Relaxed crystal structures

Zn2Sb2S5 (P63/mmc), relaxed in r2SCAN+rVV10:
{"group": "P6_3/mmc", "cell": {"a": 3.88, "c": 31.259}, "sites": [["Zn", "4f", "1/3", "2/3", 0.0329], ["Sb", "4f", "1/3", "2/3", 0.6903], ["S", "2c", "1/3", "2/3", 0.25], ["S", "4e", 0, 0, 0.1445], ["S", "4f", "1/3", "2/3", 0.549]]}

Zn2Sb2S5 (P2), relaxed in r2SCAN+rVV10:
{"group": "P2", "cell": {"a": 5.385, "b": 5.198, "c": 8.719, "beta": 113.37}, "sites": [["Zn", "1a", 0, 0, 0], ["Zn", "1c", 0.5, 0.462, 0], ["S", "2e", 0.352, 0.2474, 0.1802], ["S", "2e", 0.873, 0.7144, 0.1648], ["Sb", "2e", 0.653, 0.899, 0.3383], ["S", "1b", 0, 0.2083, 0.5]]}

Zn2Sb2S5 (Cmc21), relaxed in r2SCAN+rVV10:
{"group": "Cmc2_1", "cell": {"a": 3.828, "b": 76.04, "c": 10.982}, "sites": [["Zn", "4a", 0.5, -0.0005, 0.2533], ["S", "4a", 0, -0.0003, 0.3764], ["Zn", "4a", 0, 0.0251, 0.0019], ["Zn", "4a", 0, 0.0245, 0.5039], ["S", "4a", 0.5, 0.0241, 0.1251], ["S", "4a", 0.5, 0.025, 0.627], ["Zn", "4a", 0.5, 0.0479, 0.2563], ["Zn", "4a", 0.5, 0.0502, 0.75], ["S", "4a", 0, 0.0491, 0.3781], ["S", "4a", 0, 0.0499, 0.8746], ["Zn", "4a", 0, 0.0738, 0.0048], ["Zn", "4a", 0, 0.074, 0.5099], ["S", "4a", 0.5, 0.0723, 0.1229], ["S", "4a", 0.5, 0.0751, 0.6312], ["Zn", "4a", 0.5, 0.093, 0.2739], ["S", "4a", 0, 0.0981, 0.381], ["Sb", "4a", 0, 0.1584, 0.6822], ["S", "4a", 0, 0.1288, 0.5892], ["S", "4a", 0.5, 0.1665, 0.5245], ["Sb", "4a", 0.5, 0.1395, 0.3821], ["S", "4a", 0, 0.1548, 0.271], ["Sb", "4a", 0.5, 0.1121, 0.7363], ["S", "4a", 0.5, 0.1422, 0.8405], ["S", "4a", 0, 0.103, 0.9022], ["Sb", "4a", 0, 0.1324, 0.0301], ["S", "4a", 0.5, 0.1192, 0.1506], ["Sb", "4a", 0.5, 0.1893, 0.1809], ["S", "4a", 0.5, 0.2191, 0.0903], ["S", "4a", 0, 0.1807, 0.0225], ["Sb", "4a", 0, 0.2078, 0.8869], ["S", "4a", 0.5, 0.1931, 0.7729], ["Sb", "4a", 0, 0.2344, 0.2494], ["S", "4a", 0, 0.2047, 0.34], ["S", "4a", 0.5, 0.2431, 0.4073], ["Sb", "4a", 0.5, 0.2162, 0.5434], ["S", "4a", 0, 0.2309, 0.6573]]}

Zn2Sb2S5 (Cmc21), relaxed in r2SCAN+rVV10:
{"group": "Cmc2_1", "cell": {"a": 3.79, "b": 35.98, "c": 6.065}, "sites": [["S", "4a", 0, 0.0264, 0.513], ["S", "4a", 0.5, 0.0709, 0.0656], ["Sb", "4a", 0.5, 0.0704, 0.4783], ["Sb", "4a", 0, 0.1195, 0.9375], ["S", "4a", 0, 0.1428, 0.3219], ["S", "4a", 0.5, 0.1721, 0.8213], ["Zn", "4a", 0.5, 0.1751, 0.4377], ["Zn", "4a", 0.5, 0.2329, -0.0562], ["S", "4a", 0.5, 0.236, 0.3229]]}

Sb2S3 (P21/m), no spin, relaxed in r2SCAN+rVV10:
{"group": "P2_1/m", "cell": {"a": 5.888, "b": 3.82, "c": 11.254, "beta": 98.87}, "sites": [["Sb", "2e", 0.2845, 0.25, 0.0673], ["S", "2e", 0.8946, 0.25, 0.1136], ["S", "2e", 0.4001, 0.75, 0.2271], ["Sb", "2e", 0.05, 0.75, 0.3418], ["S", "2e", 0.2486, 0.25, 0.4634]]}

Zn2Sb2S5 (C2/c), relaxed in r2SCAN+rVV10:
{"group": "C2/c", "cell": {"a": 5.48, "b": 5.482, "c": 26.733, "beta": 91.08}, "sites": [["S", "4e", 0, 0.2769, 0.25], ["Zn", "8f", 0.2599, 0.5273, 0.2993], ["S", "8f", 0.4767, 0.2403, 0.3466], ["Sb", "8f", 0.6599, 0.4163, 0.4253], ["S", "8f", 0.7314, -0.0146, 0.4572]]}

Sb2S3 (Pmmn), no spin, relaxed in r2SCAN+rVV10:
{"group": "Pmmn", "origin": 2, "cell": {"a": 3.666, "b": 16.546, "c": 4.311}, "sites": [["S", "2a", 0.25, 0.25, 0.6835], ["Sb", "4e", 0.25, 0.3718, 0.0147], ["S", "4e", 0.25, 0.5641, 0.2901]]}

Zn2Sb2S5 (Pnma), no spin, relaxed in r2SCAN+rVV10:
{"group": "Pnma", "cell": {"a": 37.51, "b": 3.794, "c": 6}, "sites": [["S", "4c", 0.0095, 0.25, 0.2618], ["Sb", "4c", 0.0485, 0.75, 0.1447], ["S", "4c", 0.0794, 0.75, 0.5137], ["Sb", "4c", 0.1275, 0.25, 0.3885], ["S", "4c", 0.143, 0.25, 0.7872], ["S", "4c", 0.1769, 0.75, 0.2793], ["Zn", "4c", 0.1753, 0.75, 0.8875], ["Zn", "4c", 0.2355, 0.75, 0.4005], ["S", "4c", 0.2346, 0.75, 0.7826]]}

Zn2Sb2S5 (Pm), relaxed in r2SCAN+rVV10:
{"group": "Pm", "cell": {"a": 71.825, "b": 3.801, "c": 6.11, "beta": 91.37}, "sites": [["S", "1a", 0.005, 0, 0.263], ["Sb", "1b", 0.0251, 0.5, 0.1449], ["S", "1b", 0.0414, 0.5, 0.5111], ["Sb", "1a", 0.0663, 0, 0.3907], ["S", "1a", 0.0747, 0, 0.7846], ["S", "1b", 0.0919, 0.5, 0.2801], ["Zn", "1b", 0.0914, 0.5, 0.8933], ["Zn", "1b", 0.1224, 0.5, 0.4147], ["S", "1b", 0.1222, 0.5, 0.7923], ["Zn", "1a", 0.1376, 0, 0.9185], ["S", "1a", 0.1377, 0, 0.2967], ["Zn", "1a", 0.1683, 0, 0.4269], ["S", "1a", 0.1682, 0, 0.8054], ["Zn", "1b", 0.1836, 0.5, 0.9313], ["S", "1b", 0.1837, 0.5, 0.3097], ["Zn", "1b", 0.2143, 0.5, 0.44], ["S", "1b", 0.2142, 0.5, 0.8184], ["Zn", "1a", 0.2295, 0, 0.9443], ["S", "1a", 0.2296, 0, 0.3227], ["Zn", "1a", 0.2602, 0, 0.453], ["S", "1a", 0.2602, 0, 0.8313], ["Zn", "1b", 0.2755, 0.5, 0.9573], ["S", "1b", 0.2756, 0.5, 0.3357], ["Zn", "1b", 0.3062, 0.5, 0.4659], ["S", "1b", 0.3061, 0.5, 0.8443], ["Zn", "1a", 0.3215, 0, 0.9703], ["S", "1a", 0.3216, 0, 0.3487], ["Zn", "1a", 0.3522, 0, 0.4789], ["S", "1a", 0.3521, 0, 0.8573], ["Zn", "1b", 0.3674, 0.5, -0.0169], ["S", "1b", 0.3676, 0.5, 0.3617], ["Zn", "1b", 0.3982, 0.5, 0.492], ["S", "1b", 0.3981, 0.5, 0.8702], ["Zn", "1a", 0.4134, 0, -0.0032], ["S", "1a", 0.4135, 0, 0.3745], ["Zn", "1a", 0.4444, 0, 0.4929], ["S", "1a", 0.4439, 0, 0.8794], ["S", "1b", 0.4611, 0.5, 0.3936], ["Sb", "1b", 0.4695, 0.5, 0.0045], ["S", "1a", 0.4943, 0, 0.1389], ["Sb", "1a", 0.5107, 0, 0.7819], ["S", "1b", 0.5307, 0.5, 0.9115], ["Sb", "1b", 0.6229, 0.5, 0.7837], ["S", "1b", 0.6306, 0.5, 0.3962], ["S", "1a", 0.6479, 0, 0.8594], ["Sb", "1a", 0.6659, 0, 0.4978], ["S", "1b", 0.6851, 0.5, 0.6556], ["Sb", "1a", 0.6031, 0, 0.2602], ["S", "1a", 0.5955, 0, 0.6469], ["S", "1b", 0.578, 0.5, 0.1837], ["Sb", "1b", 0.56, 0.5, 0.5426], ["S", "1a", 0.5404, 0, 0.3956], ["Sb", "1b", 0.777, 0.5, 0.5413], ["S", "1b", 0.7847, 0.5, 0.1551], ["S", "1a", 0.802, 0, 0.6213], ["Sb", "1a", 0.8202, 0, 0.2665], ["S", "1b", 0.84, 0.5, 0.3989], ["Sb", "1a", 0.7573, 0, 0.0174], ["S", "1a", 0.7496, 0, 0.4043], ["S", "1b", 0.7324, 0.5, 0.9404], ["Sb", "1b", 0.7143, 0.5, 0.3014], ["S", "1a", 0.6951, 0, 0.1435], ["Sb", "1b", 0.9326, 0.5, 0.5706], ["S", "1b", 0.9401, 0.5, 0.962], ["S", "1a", 0.9577, 0, 0.5088], ["Sb", "1a", 0.9757, 0, 0.8771], ["S", "1b", 0.9953, 0.5, 0.7414], ["Sb", "1a", 0.9128, 0, 0.0817], ["S", "1a", 0.9052, 0, 0.6903], ["S", "1b", 0.8877, 0.5, 0.1459], ["Sb", "1b", 0.8696, 0.5, 0.7809], ["S", "1a", 0.8497, 0, 0.9012]]}

Zn2Sb2S5 (Pba2), relaxed in r2SCAN+rVV10:
{"group": "Pba2", "cell": {"a": 5.885, "b": 18.79, "c": 3.929}, "sites": [["S", "2a", 0, 0, 0.47], ["Sb", "4c", 0.882, 0.0952, 0.0159], ["S", "4c", 0.2843, 0.1312, -0.0261], ["S", "4c", 0.7793, 0.19, 0.4785], ["Zn", "4c", 0.3814, 0.19, 0.4703]]}

Zn2Sb2S5 (Pc), relaxed in r2SCAN+rVV10:
{"group": "Pc", "cell": {"a": 3.839, "b": 35.201, "c": 7.208, "beta": 121.93}, "sites": [["Zn", "2a", 0, 0.0159, 0], ["Zn", "2a", 0.0068, 0.1712, 0.5164], ["Zn", "2a", 0.4992, 0.0774, 0.5], ["Zn", "2a", 0.5024, 0.109, 0.998], ["Sb", "2a", 0.2111, 0.4497, 0.2216], ["Sb", "2a", 0.9151, 0.3265, 0.9682], ["Sb", "2a", 0.9499, 0.3564, 0.4817], ["Sb", "2a", 0.957, 0.2221, 0.0078], ["S", "2a", 0.1194, 0.1079, 0.6211], ["S", "2a", 0.1239, 0.0784, 0.1216], ["S", "2a", 0.3261, 0.3046, 0.3429], ["S", "2a", 0.3569, 0.2741, 0.8599], ["S", "2a", 0.5463, 0.4084, 0.5605], ["S", "2a", 0.5828, 0.3777, 0.0951], ["S", "2a", 0.6073, 0.2032, 0.6191], ["S", "2a", 0.611, 0.1713, 0.1279], ["S", "2a", 0.6206, 0.0149, 0.6214], ["S", "2a", 0.8428, 0.4891, 0.3524]]}
